Relaxed structures: AgAuS

In AgAuS, a fraction x of the S atoms was replaced by Se. Every composition used one cell of 12 atoms with 4 of these sites, and the atoms and the lattice relaxed.

AgAuS (P21/m), relaxed in HSE06:
{"group": "P2_1/m", "cell": {"a": 4.419, "b": 6.01, "c": 5.874, "beta": 109.07}, "sites": [["Ag", "2a", 0, 0, 0], ["Au", "2c", 0, 0, 0.5], ["S", "2e", 0.2845, 0.25, 0.8001]]}

AgAuS (P21/m), relaxed in PBEsol:
{"group": "P2_1/m", "cell": {"a": 4.148, "b": 5.795, "c": 5.712, "beta": 107.3}, "sites": [["Ag", "2a", 0, 0, 0], ["Au", "2c", 0, 0, 0.5], ["S", "2e", 0.3235, 0.25, 0.8019]]}

AgAuS (P21/m), relaxed in r2SCAN:
{"group": "P2_1/m", "cell": {"a": 4.21, "b": 5.966, "c": 5.783, "beta": 109.3}, "sites": [["Ag", "2a", 0, 0, 0], ["Au", "2c", 0, 0, 0.5], ["S", "2e", 0.3156, 0.25, 0.8027]]}

Ag4Au4SeS3 (Cm), relaxed in PBEsol:
{"group": "Cm", "cell": {"a": 8.422, "b": 11.572, "c": 6.114, "beta": 115.97}, "sites": [["Ag", "4b", 0.3702, 0.1247, 0.0029], ["Ag", "4b", 0.3789, 0.3729, 0.9958], ["Au", "4b", 0.1223, 0.1245, 0.5003], ["Au", "4b", 0.1244, 0.374, 0.5034], ["S", "2a", 0.1376, 0, 0.2058], ["S", "4b", 0.111, 0.2488, 0.7971], ["Se", "2a", 0.1489, 0.5, 0.1954]]}

Ag4Au4SeS3 (Cm), relaxed in r2SCAN:
{"group": "Cm", "cell": {"a": 8.564, "b": 11.913, "c": 6.063, "beta": 114.72}, "sites": [["Ag", "4b", 0.3695, 0.1243, 0.0043], ["Ag", "4b", 0.3798, 0.3718, 0.9948], ["Au", "4b", 0.1226, 0.124, 0.5004], ["Au", "4b", 0.1249, 0.373, 0.5032], ["S", "2a", 0.1323, 0, 0.2034], ["S", "4b", 0.1157, 0.2482, 0.7983], ["Se", "2a", 0.1427, 0.5, 0.1946]]}

Ag2Au2SeS (Pm), relaxed in HSE06:
{"group": "Pm", "cell": {"a": 4.59, "b": 6.014, "c": 5.881, "beta": 106.38}, "sites": [["Ag", "2c", 0.991, 0.2522, 0.9987], ["Au", "2c", 0.9984, 0.2527, 0.4971], ["S", "1b", 0.7168, 0.5, 0.2077], ["Se", "1a", 0.3044, 0, 0.8007]]}

Ag2Au2SeS (Pm), relaxed in PBEsol:
{"group": "Pm", "cell": {"a": 4.269, "b": 5.773, "c": 5.704, "beta": 103.57}, "sites": [["Ag", "2c", 0.9977, 0.2528, 0.0011], ["Au", "2c", 0.9909, 0.251, 0.4967], ["S", "1b", 0.6742, 0.5, 0.2092], ["Se", "1a", 0.3485, 0, 0.7952]]}

Ag2Au2SeS (Pm), relaxed in r2SCAN:
{"group": "Pm", "cell": {"a": 4.355, "b": 5.931, "c": 5.777, "beta": 105.39}, "sites": [["Ag", "2c", 0.998, 0.2538, 0.001], ["Au", "2c", 0.9922, 0.2518, 0.4966], ["S", "1b", 0.6833, 0.5, 0.208], ["Se", "1a", 0.3362, 0, 0.797]]}

Ag4Au4Se3S (Cm), relaxed in PBEsol:
{"group": "Cm", "cell": {"a": 8.647, "b": 11.52, "c": 6.401, "beta": 119.39}, "sites": [["Ag", "4b", 0.3737, 0.3759, 0.0021], ["Ag", "4b", 0.3788, 0.1248, 0.9985], ["Au", "4b", 0.1247, 0.3757, 0.4973], ["Au", "4b", 0.1276, 0.1253, 0.4997], ["S", "2a", 0.144, 0.5, 0.2174], ["Se", "2a", 0.1569, 0, 0.2076], ["Se", "4b", 0.0948, 0.2504, 0.79]]}

Ag4Au4Se3S (Cm), relaxed in r2SCAN:
{"group": "Cm", "cell": {"a": 8.858, "b": 11.815, "c": 6.4, "beta": 118.71}, "sites": [["Ag", "4b", 0.3734, 0.3764, 0.0026], ["Ag", "4b", 0.3789, 0.1248, 0.9979], ["Au", "4b", 0.1243, 0.3763, 0.497], ["Au", "4b", 0.1272, 0.1255, 0.4998], ["S", "2a", 0.1383, 0.5, 0.2158], ["Se", "2a", 0.1499, 0, 0.2068], ["Se", "4b", 0.1021, 0.2509, 0.7915]]}

AgAuSe (P21/m), relaxed in HSE06:
{"group": "P2_1/m", "cell": {"a": 4.718, "b": 6.008, "c": 5.889, "beta": 103.69}, "sites": [["Ag", "2a", 0, 0, 0], ["Au", "2c", 0, 0, 0.5], ["Se", "2e", 0.3055, 0.25, 0.791]]}

AgAuSe (P21/m), relaxed in PBEsol:
{"group": "P2_1/m", "cell": {"a": 4.363, "b": 5.747, "c": 5.701, "beta": 100.46}, "sites": [["Ag", "2a", 0, 0, 0], ["Au", "2c", 0, 0, 0.5], ["Se", "2e", 0.3526, 0.25, 0.7843]]}

AgAuSe (P21/m), relaxed in r2SCAN:
{"group": "P2_1/m", "cell": {"a": 4.49, "b": 5.891, "c": 5.774, "beta": 101.91}, "sites": [["Ag", "2a", 0, 0, 0], ["Au", "2c", 0, 0, 0.5], ["Se", "2e", 0.3381, 0.25, 0.7856]]}
